Relaxed structures: Fm-3m HfB12(100) on P63/mmc Zr(10-10)

3 cells of HfB12(100) on 5 of Zr(10-10), with [011] along [0001]; the film is strained by +3.6% and −1.3% in the plane and −0.5% along its normal. The learned potential PET-MAD placed the film on the substrate, for up to three pairs of terminations. DFT then relaxed up to 6 Å on each side of the interface, with the rest of the substrate held and the rest of the film rigid, and the same atoms of each slab alone.

The interface (108 B, 9 Hf and 50 Zr atoms), relaxed in r2SCAN+rVV10:
167
Lattice="0 5.1401 0 -16.1816 0 0 0 0 38.4" pbc="T T F"
Zr -12.961 3.857 7.645
Zr -9.725 3.857 7.645
Zr -6.489 3.857 7.645
Zr -3.252 3.857 7.645
Zr -0.016 3.857 7.645
Zr -14.577 1.286 8.53
Zr -11.341 1.286 8.53
Zr -8.104 1.286 8.53
Zr -4.868 1.286 8.53
Zr -1.632 1.286 8.53
Zr -14.571 3.86 10.331
Zr -11.335 3.86 10.331
Zr -8.098 3.86 10.331
Zr -4.862 3.86 10.331
Zr -1.626 3.86 10.331
Zr -12.952 1.29 11.24
Zr -9.716 1.29 11.24
Zr -6.48 1.29 11.24
Zr -3.243 1.29 11.24
Zr -0.007 1.29 11.24
Zr -12.945 3.855 13.097
Zr -9.709 3.855 13.097
Zr -6.473 3.855 13.097
Zr -3.236 3.855 13.097
Zr 0 3.855 13.097
Zr -14.563 1.285 14.031
Zr -11.327 1.285 14.031
Zr -8.091 1.285 14.031
Zr -4.854 1.285 14.031
Zr -1.618 1.285 14.031
Zr -11.344 3.848 15.851
Zr -8.071 3.844 15.949
Zr -1.62 3.833 15.856
Zr -14.573 3.844 15.98
Zr -4.9 3.83 15.953
Zr -0.047 1.201 16.759
Zr -12.931 1.324 16.761
Zr -9.806 1.257 16.775
Zr -3.162 1.264 16.778
Zr -6.49 1.253 16.965
Zr -0.191 3.575 18.684
Zr -9.561 3.802 18.704
Zr -3.421 3.799 18.706
Zr -12.785 4.055 18.689
Zr -6.495 3.788 19.219
Zr -14.595 1.216 19.455
Zr -8.332 1.138 19.555
Zr -4.652 1.312 19.558
Zr -1.529 0.902 19.801
Zr -11.471 1.569 19.784
B -2.707 2.827 20.73
B -13.483 2.877 20.744
B -10.331 4.774 20.716
B -8.11 2.931 20.809
B -15.725 4.708 20.77
B -4.923 4.673 20.818
B -15.244 3.083 20.949
B -13.969 4.497 20.944
B -9.819 3.077 21.067
B -4.421 3.156 21.061
B -8.62 4.444 21.064
B -3.211 4.533 21.064
B -5.857 0.537 21.846
B -7.181 1.926 21.845
B -0.371 0.447 21.994
B -11.152 0.469 21.992
B -12.649 1.995 21.973
B -1.888 1.998 22.005
B -12.958 0.26 22.065
B -7.631 0.286 22.081
B -2.16 0.255 22.144
B -10.869 2.206 22.142
B -5.408 2.177 22.088
B -0.079 2.186 22.072
B -6.553 2.97 23.246
B -6.509 4.632 23.248
B -15.473 1.206 23.303
B -10.078 1.214 23.337
B -4.686 1.196 23.326
B -2.948 1.244 23.34
B -13.731 1.25 23.299
B -8.34 1.266 23.327
B -11.918 2.978 23.325
B -1.112 2.973 23.31
B -11.922 4.626 23.304
B -1.129 4.621 23.336
Hf -14.639 3.798 23.396
Hf -9.269 3.812 23.527
Hf -3.748 3.774 23.518
B -5.599 0.316 24.523
B -7.432 2.137 24.534
B -11.008 0.338 24.563
B -0.199 0.337 24.554
B -12.819 0.362 24.569
B -7.399 0.368 24.576
B -2.011 0.365 24.605
B -12.837 2.123 24.554
B -11.016 2.099 24.587
B -5.623 2.102 24.552
B -2.023 2.116 24.572
B -0.204 2.104 24.556
B -15.515 2.922 25.744
B -13.698 2.924 25.747
B -10.122 2.922 25.744
B -8.305 2.924 25.747
B -4.728 2.922 25.744
B -2.911 2.924 25.747
B -15.514 4.676 25.742
B -13.696 4.678 25.747
B -10.12 4.676 25.742
B -8.303 4.678 25.747
B -4.726 4.676 25.742
B -2.909 4.678 25.747
B -14.656 0.42 26.98
B -9.262 0.42 26.98
B -3.868 0.42 26.98
Hf -11.911 1.23 26.999
Hf -6.517 1.23 26.999
Hf -1.123 1.23 26.999
B -14.629 2.069 27.001
B -9.235 2.069 27.001
B -3.841 2.069 27.001
B -12.738 3.768 26.973
B -11.016 3.792 27.018
B -7.344 3.768 26.973
B -5.622 3.792 27.018
B -1.95 3.768 26.973
B -0.228 3.792 27.018
B -13.659 4.706 28.143
B -8.265 4.706 28.143
B -2.871 4.706 28.143
B -13.653 2.925 28.221
B -8.259 2.925 28.221
B -2.865 2.925 28.221
B -15.488 2.933 28.302
B -10.094 2.933 28.302
B -4.7 2.933 28.302
B -15.5 4.709 28.286
B -10.106 4.709 28.286
B -4.712 4.709 28.286
B -12.754 0.409 29.303
B -7.361 0.409 29.303
B -1.967 0.409 29.303
B -12.805 2.138 29.511
B -7.411 2.138 29.511
B -2.018 2.138 29.511
B -10.962 0.323 29.608
B -5.568 0.323 29.608
B -0.175 0.323 29.608
B -10.872 2.234 29.678
B -5.478 2.234 29.678
B -0.085 2.234 29.678
Hf -14.441 3.84 30.265
Hf -9.047 3.84 30.265
Hf -3.653 3.84 30.265
B -15.15 1.177 30.5
B -9.756 1.177 30.5
B -4.362 1.177 30.5
B -12.021 3.204 30.583
B -6.627 3.204 30.583
B -1.233 3.204 30.583
B -13.486 0.998 30.764
B -8.092 0.998 30.764
B -2.699 0.998 30.764
B -12.241 4.846 30.802
B -6.847 4.846 30.802
B -1.453 4.846 30.802

The strained slab of Fm-3m HfB12(100) alone (108 B and 9 Hf atoms), relaxed in r2SCAN+rVV10:
117
Lattice="0 5.1401 0 -16.1816 0 0 0 0 23.04" pbc="T T F"
B -13.651 2.803 6.681
B -8.257 2.803 6.68
B -2.864 2.803 6.68
B -15.229 3.155 6.703
B -9.835 3.155 6.703
B -4.441 3.155 6.703
B -14.084 4.378 6.67
B -8.69 4.378 6.67
B -3.296 4.378 6.67
B -15.655 4.737 6.678
B -10.261 4.736 6.678
B -4.868 4.737 6.678
B -11.305 0.53 7.476
B -5.911 0.531 7.476
B -0.517 0.531 7.476
B -12.618 1.856 7.477
B -7.224 1.856 7.477
B -1.83 1.856 7.476
B -13.011 0.176 7.653
B -7.617 0.176 7.653
B -2.223 0.176 7.653
B -10.911 2.211 7.677
B -5.517 2.211 7.677
B -0.123 2.211 7.676
B -15.53 1.165 8.874
B -13.782 1.196 8.873
B -10.136 1.165 8.874
B -8.388 1.196 8.873
B -4.742 1.165 8.874
B -2.994 1.196 8.873
B -11.992 2.935 8.877
B -6.598 2.935 8.877
B -1.204 2.935 8.877
B -11.957 4.592 8.875
B -6.563 4.592 8.875
B -1.169 4.591 8.875
Hf -14.669 3.749 9.187
Hf -9.275 3.749 9.187
Hf -3.881 3.749 9.187
B -11.041 0.287 10.118
B -5.647 0.287 10.118
B -0.253 0.287 10.118
B -12.893 2.086 10.121
B -11.069 2.052 10.148
B -7.499 2.086 10.121
B -5.675 2.052 10.148
B -2.105 2.086 10.121
B -0.281 2.052 10.148
B -12.85 0.333 10.171
B -7.456 0.333 10.171
B -2.062 0.333 10.171
B -15.571 2.88 11.329
B -13.754 2.882 11.332
B -10.177 2.88 11.329
B -8.36 2.882 11.332
B -4.783 2.88 11.329
B -2.966 2.882 11.332
B -15.569 4.634 11.327
B -13.752 4.636 11.332
B -10.175 4.634 11.327
B -8.358 4.636 11.332
B -4.782 4.634 11.327
B -2.964 4.636 11.332
B -14.711 0.378 12.565
B -9.317 0.378 12.565
B -3.924 0.378 12.565
Hf -11.966 1.187 12.584
Hf -6.572 1.187 12.584
Hf -1.179 1.187 12.584
B -14.684 2.027 12.586
B -9.291 2.027 12.586
B -3.897 2.027 12.586
B -12.793 3.726 12.558
B -7.4 3.726 12.558
B -2.006 3.726 12.558
B -11.071 3.75 12.603
B -5.677 3.75 12.603
B -0.283 3.75 12.603
B -13.714 4.664 13.728
B -8.32 4.664 13.728
B -2.926 4.664 13.728
B -13.708 2.883 13.806
B -8.315 2.883 13.806
B -2.921 2.883 13.806
B -15.543 2.891 13.887
B -10.149 2.891 13.887
B -4.755 2.891 13.887
B -15.555 4.666 13.871
B -10.161 4.666 13.871
B -4.767 4.666 13.871
B -12.81 0.367 14.888
B -7.416 0.367 14.888
B -2.022 0.367 14.888
B -12.861 2.096 15.096
B -7.467 2.096 15.096
B -2.073 2.096 15.096
B -11.018 0.281 15.193
B -5.624 0.281 15.193
B -0.23 0.281 15.193
B -10.928 2.191 15.263
B -5.534 2.191 15.263
B -0.14 2.191 15.263
Hf -14.496 3.797 15.85
Hf -9.102 3.797 15.85
Hf -3.708 3.797 15.85
B -15.205 1.135 16.085
B -9.812 1.135 16.085
B -4.418 1.135 16.085
B -12.076 3.162 16.168
B -6.682 3.162 16.168
B -1.288 3.162 16.168
B -13.542 0.956 16.349
B -8.148 0.956 16.349
B -2.754 0.956 16.349
B -12.296 4.803 16.387
B -6.902 4.803 16.387
B -1.508 4.803 16.387

The interface (108 B, 9 Hf and 50 Zr atoms), relaxed in r2SCAN+rVV10:
167
Lattice="0 5.1401 0 -16.1816 0 0 0 0 38.4" pbc="T T F"
Zr -12.961 3.857 7.602
Zr -9.725 3.857 7.602
Zr -6.489 3.857 7.602
Zr -3.252 3.857 7.602
Zr -0.016 3.857 7.602
Zr -14.577 1.286 8.487
Zr -11.341 1.286 8.487
Zr -8.104 1.286 8.487
Zr -4.868 1.286 8.487
Zr -1.632 1.286 8.487
Zr -14.571 3.86 10.287
Zr -11.335 3.86 10.287
Zr -8.098 3.86 10.287
Zr -4.862 3.86 10.287
Zr -1.626 3.86 10.287
Zr -12.952 1.29 11.197
Zr -9.716 1.29 11.197
Zr -6.48 1.29 11.197
Zr -3.243 1.29 11.197
Zr -0.007 1.29 11.197
Zr -12.945 3.855 13.054
Zr -9.709 3.855 13.054
Zr -6.473 3.855 13.054
Zr -3.236 3.855 13.054
Zr 0 3.855 13.054
Zr -14.563 1.285 13.988
Zr -11.327 1.285 13.988
Zr -8.091 1.285 13.988
Zr -4.854 1.285 13.988
Zr -1.618 1.285 13.988
Zr -8.064 3.875 15.803
Zr -4.802 3.835 15.868
Zr -1.567 3.844 15.914
Zr -14.523 3.837 15.985
Zr -11.293 3.878 16.035
Zr -13.053 1.289 16.741
Zr -6.579 1.275 16.713
Zr -3.243 1.259 16.691
Zr -0.034 1.26 16.732
Zr -9.564 1.341 16.802
Zr -6.168 3.844 18.523
Zr -16.002 3.78 18.832
Zr -9.369 3.993 18.809
Zr -2.94 3.77 18.909
Zr -11.305 1.578 19.145
Zr -4.751 1.345 19.162
Zr -12.599 4.086 19.171
Zr -1.691 1.207 19.449
Zr -14.588 1.253 19.422
Zr -8.125 1.404 20.091
B -7.353 4.001 20.448
B -14.388 4.049 20.756
B -12.934 1.344 20.984
B -3.231 4.957 20.979
B -6.308 2.719 21.118
B -15.537 2.765 21.125
B -1.099 2.845 21.128
B -8.822 4.099 21.127
B -3.449 1.494 21.169
B -11.797 2.72 21.249
B -10.04 2.682 21.221
B -4.573 2.821 21.23
Hf -10.818 0.106 21.628
Hf -5.602 0.149 21.598
Hf -0.286 5.048 21.631
B -14.562 1.606 22.038
B -1.97 1.738 22.14
B -12.792 3.823 22.125
B -7.413 3.689 22.263
B -3.808 3.978 22.345
B -7.29 1.852 22.383
B -9.104 1.781 22.461
B -14.515 3.416 22.47
B -12.879 2.071 22.557
B -9.275 3.532 22.622
B -2.078 3.502 22.565
B -3.601 2.288 22.674
B -15.457 0.918 23.51
B -1.117 0.98 23.559
B -6.549 4.504 23.596
B -11.954 4.57 23.589
B -10.08 1.067 23.701
B -6.443 1.125 23.66
B -11.951 1.199 23.718
B -15.432 4.28 23.709
B -4.733 4.652 23.663
B -4.598 1.304 23.788
B -1.161 4.327 23.757
B -10.122 4.425 23.767
B -14.587 0.227 24.904
B -12.839 0.193 24.929
B -7.411 0.19 24.92
B -2.026 0.246 24.925
B -0.193 1.854 24.868
B -11.116 3.626 24.938
B -5.663 3.675 24.904
B -9.161 0.202 24.959
B -3.766 0.219 24.954
B -11.004 1.979 24.959
B -5.668 2.024 24.967
Hf -8.406 2.753 25.003
B -0.197 3.514 24.979
Hf -13.689 2.796 25.142
Hf -2.819 2.796 25.152
B -15.494 1.089 26.204
B -11.917 1.092 26.207
B -10.1 1.089 26.204
B -6.523 1.092 26.207
B -4.706 1.089 26.204
B -1.129 1.092 26.207
B -15.493 4.474 26.202
B -11.915 4.476 26.207
B -10.099 4.474 26.202
B -6.522 4.476 26.207
B -4.705 4.474 26.202
B -1.128 4.476 26.207
B -14.619 1.897 27.395
B -12.801 1.911 27.415
B -9.225 1.897 27.395
B -7.407 1.911 27.415
B -3.831 1.897 27.395
B -2.013 1.911 27.415
B -14.602 3.651 27.401
B -12.786 3.672 27.403
B -9.209 3.651 27.401
B -7.392 3.672 27.403
B -3.815 3.651 27.401
B -1.998 3.672 27.403
Hf -10.998 0.204 28.394
Hf -5.604 0.204 28.394
Hf -0.211 0.204 28.394
B -13.769 1.045 28.665
B -8.375 1.045 28.665
B -2.981 1.045 28.665
B -15.522 2.739 28.665
B -10.128 2.739 28.665
B -4.734 2.739 28.665
B -11.875 2.826 28.665
B -6.482 2.826 28.665
B -1.088 2.826 28.665
B -13.664 4.523 28.663
B -8.27 4.523 28.663
B -2.876 4.523 28.663
B -12.65 1.761 29.832
B -7.256 1.761 29.832
B -1.862 1.761 29.832
B -14.754 3.803 29.851
B -9.36 3.803 29.851
B -3.966 3.803 29.851
B -14.348 2.132 30.086
B -8.954 2.132 30.086
B -3.561 2.132 30.086
B -13.053 3.437 30.081
B -7.659 3.437 30.081
B -2.265 3.437 30.081
B -11.577 0.819 30.778
B -6.183 0.819 30.778
B -0.789 0.819 30.778
B -15.832 4.746 30.796
B -10.438 4.746 30.796
B -5.045 4.746 30.796
B -15.374 1.182 30.881
B -9.98 1.182 30.881
B -4.587 1.182 30.881
B -12.025 4.38 30.884
B -6.631 4.38 30.884
B -1.238 4.38 30.884

The strained slab of Fm-3m HfB12(100) alone (108 B and 9 Hf atoms), relaxed in r2SCAN+rVV10:
117
Lattice="0 5.1401 0 -16.1816 0 0 0 0 23.04" pbc="T T F"
B -14.09 1.302 6.659
B -8.696 1.302 6.659
B -3.303 1.302 6.659
B -15.344 2.605 6.697
B -9.949 2.605 6.697
B -4.556 2.605 6.697
B -11.643 2.775 6.934
B -6.25 2.775 6.933
B -0.856 2.775 6.934
B -13.876 4.795 6.878
B -8.482 4.795 6.878
B -3.089 4.795 6.878
Hf -10.929 0.292 7.116
Hf -5.535 0.292 7.116
Hf -0.141 0.292 7.116
B -12.812 1.917 7.825
B -7.419 1.917 7.825
B -2.025 1.917 7.825
B -12.732 3.815 7.765
B -7.338 3.815 7.765
B -1.944 3.816 7.765
B -14.662 3.733 7.927
B -9.269 3.733 7.927
B -3.875 3.733 7.927
B -14.575 2.022 8.157
B -9.181 2.021 8.157
B -3.788 2.022 8.157
B -11.975 1.135 9.146
B -6.581 1.135 9.146
B -1.187 1.135 9.146
B -11.978 4.512 9.136
B -6.584 4.512 9.136
B -1.19 4.512 9.136
B -15.543 4.514 9.199
B -10.149 4.514 9.199
B -4.755 4.514 9.199
B -15.532 1.149 9.264
B -10.138 1.149 9.263
B -4.744 1.149 9.264
B -12.887 0.219 10.421
B -7.493 0.219 10.421
B -2.099 0.219 10.421
B -11.127 3.65 10.429
B -5.733 3.65 10.429
B -0.339 3.65 10.429
B -14.627 0.205 10.466
B -9.234 0.205 10.466
B -3.84 0.205 10.466
B -11.143 1.997 10.453
B -5.749 1.997 10.453
B -0.355 1.997 10.453
Hf -13.776 2.816 10.594
Hf -8.382 2.816 10.594
Hf -2.988 2.816 10.594
B -15.577 1.114 11.712
B -12 1.116 11.715
B -10.183 1.114 11.712
B -6.606 1.116 11.715
B -4.789 1.114 11.712
B -1.212 1.116 11.715
B -15.576 4.499 11.71
B -11.998 4.501 11.715
B -10.182 4.499 11.71
B -6.604 4.501 11.715
B -4.788 4.499 11.71
B -1.21 4.501 11.715
B -14.702 1.921 12.904
B -12.884 1.935 12.923
B -9.308 1.921 12.904
B -7.49 1.935 12.923
B -3.914 1.921 12.904
B -2.096 1.935 12.923
B -14.685 3.675 12.909
B -12.869 3.696 12.911
B -9.291 3.675 12.909
B -7.475 3.696 12.911
B -3.897 3.675 12.909
B -2.081 3.696 12.911
Hf -11.081 0.229 13.902
Hf -5.687 0.229 13.902
Hf -0.293 0.229 13.902
B -13.851 1.07 14.173
B -8.458 1.07 14.173
B -3.064 1.07 14.173
B -15.604 2.764 14.174
B -10.211 2.764 14.174
B -4.817 2.764 14.174
B -11.958 2.851 14.173
B -6.564 2.851 14.173
B -1.171 2.851 14.173
B -13.747 4.548 14.171
B -8.353 4.548 14.171
B -2.959 4.548 14.171
B -12.733 1.785 15.341
B -7.339 1.785 15.341
B -1.945 1.785 15.341
B -14.837 3.827 15.359
B -9.443 3.827 15.359
B -4.049 3.827 15.359
B -14.431 2.156 15.594
B -9.037 2.156 15.594
B -3.643 2.156 15.594
B -13.136 3.461 15.59
B -7.742 3.461 15.59
B -2.348 3.461 15.59
B -11.66 0.844 16.287
B -6.266 0.844 16.287
B -0.872 0.844 16.287
B -15.915 4.771 16.305
B -10.521 4.771 16.305
B -5.128 4.771 16.305
B -15.457 1.206 16.389
B -10.063 1.206 16.389
B -4.669 1.206 16.389
B -12.108 4.404 16.392
B -6.714 4.404 16.392
B -1.32 4.404 16.392
